Relaxed structures: Re(0001) on Nb2O5(100) (B-type pentoxide structure)

The metal film is strained to fit the substrate, and the learned potential PET-MAD placed it. DFT then relaxed the substrate's upper half and the film's two nearest planes, with the rest of the film rigid.

The interface (24 Nb, 60 O and 52 Re atoms), relaxed in r2SCAN+rVV10:
136
Lattice="4.8681 5.5486 0 -9.7362 5.5486 0 0 0 31.041" pbc="T T F"
O 0.163 0.683 5.501
O -5.029 3.457 5.5
O -0.161 3.456 5.5
O -4.705 6.231 5.501
O 0.163 6.231 5.501
O -5.029 9.005 5.5
Nb -1.082 1.837 6.291
O -2.546 3.198 6.31
O 2.322 3.198 6.31
Nb -3.788 4.612 6.29
Nb 1.08 4.612 6.29
O -7.188 5.971 6.311
O -2.32 5.971 6.311
O 2.548 5.971 6.311
Nb -5.95 7.386 6.291
Nb -1.082 7.386 6.291
O -2.546 8.746 6.31
Nb -3.788 10.16 6.29
O -0.503 1.952 8.089
O -4.365 4.726 8.088
O 0.503 4.726 8.088
O -5.371 7.501 8.089
O -0.503 7.501 8.089
O -4.365 10.275 8.088
O -2.157 3.862 9.42
O 2.711 3.862 9.42
O -7.579 6.636 9.42
O -2.711 6.636 9.42
O 2.157 6.636 9.42
O -2.157 9.411 9.42
Nb -1.182 2.398 9.815
Nb -8.554 5.172 9.814
Nb -3.686 5.172 9.814
Nb 1.182 5.172 9.814
Nb -6.05 7.947 9.815
Nb -1.182 7.947 9.815
O -0.35 0.518 10.628
O -4.518 3.292 10.628
O 0.35 3.292 10.628
O -5.218 6.066 10.628
O -0.35 6.066 10.628
O -4.518 8.841 10.628
O -2.065 2.234 11.739
O -7.674 4.996 11.714
O -2.775 4.988 11.731
O 2.071 5.009 11.733
O -6.964 7.786 11.71
O -2.113 7.778 11.707
Nb -6.131 5.88 12.478
Nb -1.199 5.894 12.467
Nb 3.609 5.925 12.504
Nb -3.633 8.656 12.539
Nb 1.273 3.136 12.56
Nb -3.584 3.155 12.657
O -5.186 4.422 12.909
O -4.644 7.211 12.946
O 0.254 7.204 12.948
O -5.147 10.009 12.92
O 0.296 1.682 12.977
O -0.269 4.423 12.982
O -2.017 6.389 14.138
O -6.892 6.313 14.22
O 2.98 6.435 14.244
O 1.977 3.53 14.313
O -2.981 9.036 14.289
O -3.095 3.516 14.367
O -4.529 5.386 15.563
O -9.308 5.557 15.613
O 0.384 5.588 15.788
Nb -5.966 6.462 15.833
O -5.347 8.258 15.75
Nb -0.97 1.269 15.879
Nb -1.433 6.486 15.892
Nb 1.462 4.163 16.036
Nb -3.721 9.378 16.029
O 0.038 2.851 16.372
Nb -3.776 3.725 16.422
O -2.985 7.452 16.543
O -0.41 8.022 16.473
O -6.937 4.685 16.612
O -1.994 4.843 16.614
O -2.594 2.224 16.668
O 2.959 5.293 16.706
O -7.242 7.246 17.295
Re -3.274 7.255 18.547
Re 3.553 5.819 18.639
Re -0.236 2.938 18.736
Re 2.369 3.325 18.692
Re -6.92 4.291 18.664
Re -1.739 5.03 18.669
Re -0.537 7.719 18.701
Re -2.835 2.394 18.76
Re -8.489 6.331 18.779
Re -4.335 4.745 18.867
Re 0.859 5.441 18.939
Re -5.848 6.847 18.884
Re -4.696 9.344 18.93
Re -1.785 6.606 20.769
Re -1.42 1.897 20.897
Re 1.201 2.369 20.87
Re -5.532 3.636 20.945
Re -2.899 4.04 20.901
Re 2.342 4.917 20.932
Re -7.031 5.738 20.931
Re -3.247 8.74 20.889
Re -0.309 4.476 21.003
Re -4.373 6.208 21.05
Re 0.822 7.076 21.006
Re -5.91 8.334 21.012
Re -4.785 10.899 21.048
Re -2.84 2.499 23.264
Re -0.219 2.926 23.264
Re 2.402 3.353 23.264
Re -6.96 4.206 23.264
Re -4.338 4.633 23.264
Re -1.717 5.06 23.264
Re 0.904 5.487 23.264
Re 3.526 5.913 23.264
Re -8.457 6.34 23.264
Re -5.836 6.767 23.264
Re -3.215 7.194 23.264
Re -0.594 7.621 23.264
Re -4.713 9.328 23.264
Re -1.467 1.93 25.489
Re 1.154 2.357 25.489
Re -5.587 3.637 25.489
Re -2.965 4.064 25.489
Re -0.344 4.491 25.489
Re 2.277 4.918 25.489
Re -7.084 5.771 25.489
Re -4.463 6.198 25.489
Re -1.842 6.625 25.489
Re 0.779 7.052 25.489
Re -5.961 8.332 25.489
Re -3.34 8.759 25.489
Re -4.838 10.893 25.489

The substrate's slab alone (24 Nb and 60 O atoms), relaxed in r2SCAN+rVV10:
84
Lattice="4.8681 5.5486 0 -9.7362 5.5486 0 0 0 31.041" pbc="T T F"
O 0.163 0.683 5.501
O -5.029 3.457 5.5
O -0.161 3.456 5.5
O -4.705 6.231 5.501
O 0.163 6.231 5.501
O -5.029 9.005 5.5
Nb -1.082 1.837 6.291
O -2.546 3.198 6.31
O 2.322 3.198 6.31
Nb -3.788 4.612 6.29
Nb 1.08 4.612 6.29
O -7.188 5.971 6.311
O -2.32 5.971 6.311
O 2.548 5.971 6.311
Nb -5.95 7.386 6.291
Nb -1.082 7.386 6.291
O -2.546 8.746 6.31
Nb -3.788 10.16 6.29
O -0.503 1.952 8.089
O -4.365 4.726 8.088
O 0.503 4.726 8.088
O -5.371 7.501 8.089
O -0.503 7.501 8.089
O -4.365 10.275 8.088
O -2.157 3.862 9.42
O 2.711 3.862 9.42
O -7.579 6.636 9.42
O -2.711 6.636 9.42
O 2.157 6.636 9.42
O -2.157 9.411 9.42
Nb -1.182 2.398 9.815
Nb -8.554 5.172 9.814
Nb -3.686 5.172 9.814
Nb 1.182 5.172 9.814
Nb -6.05 7.947 9.815
Nb -1.182 7.947 9.815
O -0.35 0.518 10.628
O -4.518 3.292 10.628
O 0.35 3.292 10.628
O -5.218 6.066 10.628
O -0.35 6.066 10.628
O -4.518 8.841 10.628
O -2.087 2.237 11.723
O -7.65 5.009 11.713
O -2.78 5.005 11.721
O 2.088 5.011 11.719
O -6.953 7.782 11.715
O -2.086 7.779 11.716
Nb -3.619 3.13 12.538
Nb 1.256 3.131 12.531
Nb -6.122 5.904 12.533
Nb -1.251 5.903 12.534
Nb 3.618 5.906 12.537
Nb -3.616 8.677 12.527
O 0.282 1.666 12.926
O -5.143 4.441 12.924
O -0.276 4.437 12.928
O -4.592 7.215 12.927
O 0.272 7.213 12.928
O -5.142 9.991 12.927
O 1.96 3.574 14.245
O -2.912 9.142 14.235
O -2.975 3.56 14.282
O -6.795 6.344 14.257
O -1.946 6.341 14.259
O 2.954 6.362 14.267
O 0.147 5.127 15.949
O -0.086 2.349 16.046
Nb 1.371 3.713 16.039
O -4.976 7.905 15.965
Nb -3.495 9.261 16.031
O -4.743 10.672 16.036
Nb -1.327 0.932 16.064
Nb -3.556 3.656 16.081
O -4.722 5.13 16.117
Nb -1.393 6.423 16.064
Nb -6.2 6.489 16.053
O -0.113 7.885 16.1
O -7.122 4.844 16.828
O -2.237 4.851 16.844
O 2.606 4.858 16.85
O -7.439 7.624 16.846
O -2.614 7.626 16.814
O -2.559 2.09 16.867

The substrate's slab alone (24 Nb and 60 O atoms), relaxed in r2SCAN+rVV10:
84
Lattice="4.8681 5.5486 0 -9.7362 5.5486 0 0 0 31.041" pbc="T T F"
O 0.163 0.683 5.501
O -5.029 3.457 5.5
O -0.161 3.456 5.5
O -4.705 6.231 5.501
O 0.163 6.231 5.501
O -5.029 9.005 5.5
Nb -1.082 1.837 6.291
O -2.546 3.198 6.31
O 2.322 3.198 6.31
Nb -3.788 4.612 6.29
Nb 1.08 4.612 6.29
O -7.188 5.971 6.311
O -2.32 5.971 6.311
O 2.548 5.971 6.311
Nb -5.95 7.386 6.291
Nb -1.082 7.386 6.291
O -2.546 8.746 6.31
Nb -3.788 10.16 6.29
O -0.503 1.952 8.089
O -4.365 4.726 8.088
O 0.503 4.726 8.088
O -5.371 7.501 8.089
O -0.503 7.501 8.089
O -4.365 10.275 8.088
O -2.157 3.862 9.42
O 2.711 3.862 9.42
O -7.579 6.636 9.42
O -2.711 6.636 9.42
O 2.157 6.636 9.42
O -2.157 9.411 9.42
Nb -1.182 2.398 9.815
Nb -8.554 5.172 9.814
Nb -3.686 5.172 9.814
Nb 1.182 5.172 9.814
Nb -6.05 7.947 9.815
Nb -1.182 7.947 9.815
O -0.35 0.518 10.628
O -4.518 3.292 10.628
O 0.35 3.292 10.628
O -5.218 6.066 10.628
O -0.35 6.066 10.628
O -4.518 8.841 10.628
O -2.084 2.234 11.718
O -7.652 5.008 11.718
O -2.784 5.008 11.718
O 2.084 5.008 11.718
O -6.952 7.783 11.718
O -2.084 7.783 11.718
Nb -3.616 3.128 12.534
Nb 1.252 3.127 12.534
Nb -6.12 5.901 12.532
Nb -1.251 5.901 12.532
Nb 3.617 5.901 12.532
Nb -3.616 8.676 12.534
O 0.278 1.663 12.927
O -5.146 4.437 12.927
O -0.277 4.437 12.927
O -4.59 7.211 12.927
O 0.278 7.211 12.927
O -5.146 9.985 12.927
O -2.937 3.573 14.26
O 1.931 3.573 14.26
O -6.801 6.347 14.257
O -1.932 6.347 14.257
O 2.936 6.347 14.257
O -2.937 9.122 14.26
O -0.123 2.329 16.036
O -4.764 5.1 16.039
O 0.104 5.1 16.039
O -4.991 7.878 16.036
O -0.123 7.878 16.036
O -4.764 10.649 16.039
Nb -1.352 0.912 16.055
Nb -3.515 3.685 16.059
Nb 1.353 3.685 16.059
Nb -6.22 6.461 16.055
Nb -1.352 6.461 16.055
Nb -3.515 9.234 16.059
O -2.605 2.067 16.845
O -7.15 4.843 16.85
O -2.282 4.843 16.85
O 2.586 4.843 16.85
O -7.473 7.615 16.845
O -2.605 7.615 16.845

The strained film alone (52 Re atoms), relaxed in r2SCAN+rVV10:
52
Lattice="4.8681 5.5486 0 -9.7362 5.5486 0 0 0 31.041" pbc="T T F"
Re -2.398 2.147 19.105
Re 0.223 2.574 19.105
Re -6.517 3.854 19.105
Re -3.896 4.281 19.105
Re -1.275 4.708 19.105
Re 1.347 5.135 19.105
Re 3.968 5.562 19.105
Re -8.015 5.988 19.105
Re -5.394 6.415 19.105
Re -2.773 6.842 19.105
Re -0.151 7.269 19.105
Re -6.892 8.549 19.105
Re -4.27 8.976 19.105
Re -0.993 1.577 21.251
Re 1.628 2.004 21.251
Re -5.112 3.285 21.251
Re -2.491 3.711 21.251
Re 0.13 4.138 21.251
Re 2.751 4.565 21.251
Re -6.61 5.419 21.251
Re -3.989 5.846 21.251
Re -1.368 6.272 21.251
Re 1.254 6.699 21.251
Re -5.487 7.98 21.251
Re -2.866 8.406 21.251
Re -4.364 10.541 21.251
Re -2.402 2.15 23.584
Re 0.22 2.576 23.584
Re -6.521 3.857 23.584
Re -3.9 4.284 23.584
Re -1.278 4.711 23.584
Re 1.343 5.137 23.584
Re 3.964 5.564 23.584
Re -8.019 5.991 23.584
Re -5.398 6.418 23.584
Re -2.776 6.845 23.584
Re -0.155 7.271 23.584
Re -6.895 8.552 23.584
Re -4.274 8.979 23.584
Re -1.029 1.58 25.809
Re 1.593 2.007 25.809
Re -5.148 3.288 25.809
Re -2.527 3.715 25.809
Re 0.095 4.141 25.809
Re 2.716 4.568 25.809
Re -6.646 5.422 25.809
Re -4.025 5.849 25.809
Re -1.403 6.275 25.809
Re 1.218 6.702 25.809
Re -5.522 7.983 25.809
Re -2.901 8.41 25.809
Re -4.399 10.544 25.809
